Relaxed crystal structures

Cu2Sn (P4/nmm), relaxed in r2SCAN+rVV10:
{"group": "P4/nmm", "origin": 2, "cell": {"a": 3.878, "c": 6.169}, "sites": [["Cu", "2a", 0.75, 0.25, 0], ["Cu", "2c", 0.25, 0.25, 0.2623], ["Sn", "2c", 0.25, 0.25, 0.6883]]}

Cu17Sn2 (R-3m), relaxed in r2SCAN+rVV10:
{"group": "R-3m", "cell": {"a": 8.272, "c": 12.369}, "sites": [["Cu", "6c", 0, 0, 0.0978], ["Cu", "9d", 0.5, 0, 0.5], ["Cu", "18f", 0.3025, 0, 0], ["Cu", "18h", 0.166, 0.834, 0.4879], ["Sn", "6c", 0, 0, 0.3401]]}

CuSn2 (Fm-3m), relaxed in r2SCAN+rVV10:
{"group": "Fm-3m", "cell": {"a": 6.393}, "sites": [["Cu", "4a", 0, 0, 0], ["Sn", "8c", 0.25, 0.25, 0.25]]}

CuSn2 (Fm-3m), relaxed in PBEsol:
{"group": "Fm-3m", "cell": {"a": 6.388}, "sites": [["Cu", "4a", 0, 0, 0], ["Sn", "8c", 0.25, 0.25, 0.25]]}

Cu5Sn7 (I4mm), relaxed in r2SCAN+rVV10:
{"group": "I4mm", "cell": {"a": 8.659, "c": 6.392}, "sites": [["Cu", "2a", 0, 0, 0], ["Cu", "8d", 0.2244, 0, 0.272], ["Sn", "2a", 0, 0, 0.5829], ["Sn", "4b", 0, 0.5, 0.0131], ["Sn", "8c", 0.2187, 0.2187, 0.9441]]}

Cu19Sn16 (P1), relaxed in r2SCAN+rVV10:
{"group": "P1", "cell": {"a": 7.233, "b": 9.778, "c": 9.796, "alpha": 118.04, "beta": 90.04, "gamma": 90.08}, "sites": [["Cu", "1a", 0, 0, 0], ["Cu", "1a", 0.0024, 0.7445, 0.7588], ["Cu", "1a", 0.0038, 0.4957, 0.5026], ["Cu", "1a", 0.0053, 0.2574, 0.2479], ["Cu", "1a", 0.1581, 0.2505, 0.0023], ["Cu", "1a", 0.472, 0.372, 0.1324], ["Cu", "1a", 0.4716, 0.1283, 0.8763], ["Cu", "1a", 0.4893, 0.8789, 0.6213], ["Cu", "1a", 0.4926, 0.6287, 0.3777], ["Cu", "1a", 0.5, 0.3778, 0.6224], ["Cu", "1a", 0.5026, 0.1227, 0.3827], ["Cu", "1a", 0.5185, 0.6287, 0.8717], ["Cu", "1a", 0.5192, 0.8711, 0.1316], ["Cu", "1a", 0.6579, 0.8754, 0.3811], ["Cu", "1a", 0.8358, 0.7503, 0.9986], ["Cu", "1a", 0.9761, 0.7522, 0.2483], ["Cu", "1a", 0.9778, 1.0014, 0.5047], ["Cu", "1a", 0.9953, 0.4999, 0.0024], ["Cu", "1a", 0.9985, 0.246, 0.7564], ["Sn", "1a", 0.1533, 0.9819, 0.7341], ["Sn", "1a", 0.1544, 0.5218, 0.269], ["Sn", "1a", 0.1671, 0.2463, 0.5016], ["Sn", "1a", 0.1941, 0.75, 0.0044], ["Sn", "1a", 0.2994, 0.8771, 0.3742], ["Sn", "1a", 0.332, 0.3905, 0.8684], ["Sn", "1a", 0.336, 0.6266, 0.6287], ["Sn", "1a", 0.3409, 0.1111, 0.1347], ["Sn", "1a", 0.6522, 0.5974, 0.1177], ["Sn", "1a", 0.656, 0.144, 0.6487], ["Sn", "1a", 0.6543, 0.889, 0.8684], ["Sn", "1a", 0.6617, 0.3758, 0.3741], ["Sn", "1a", 0.7994, 0.2488, 0.0041], ["Sn", "1a", 0.832, 0.7391, 0.5146], ["Sn", "1a", 0.8397, 0.4806, 0.7344], ["Sn", "1a", 0.8434, 0.026, 0.2608]]}

CuSn (P213), relaxed in r2SCAN+rVV10:
{"group": "P2_13", "cell": {"a": 5.263}, "sites": [["Cu", "4a", 0.1553, 0.1553, 0.1553], ["Sn", "4a", 0.8415, 0.8415, 0.8415]]}
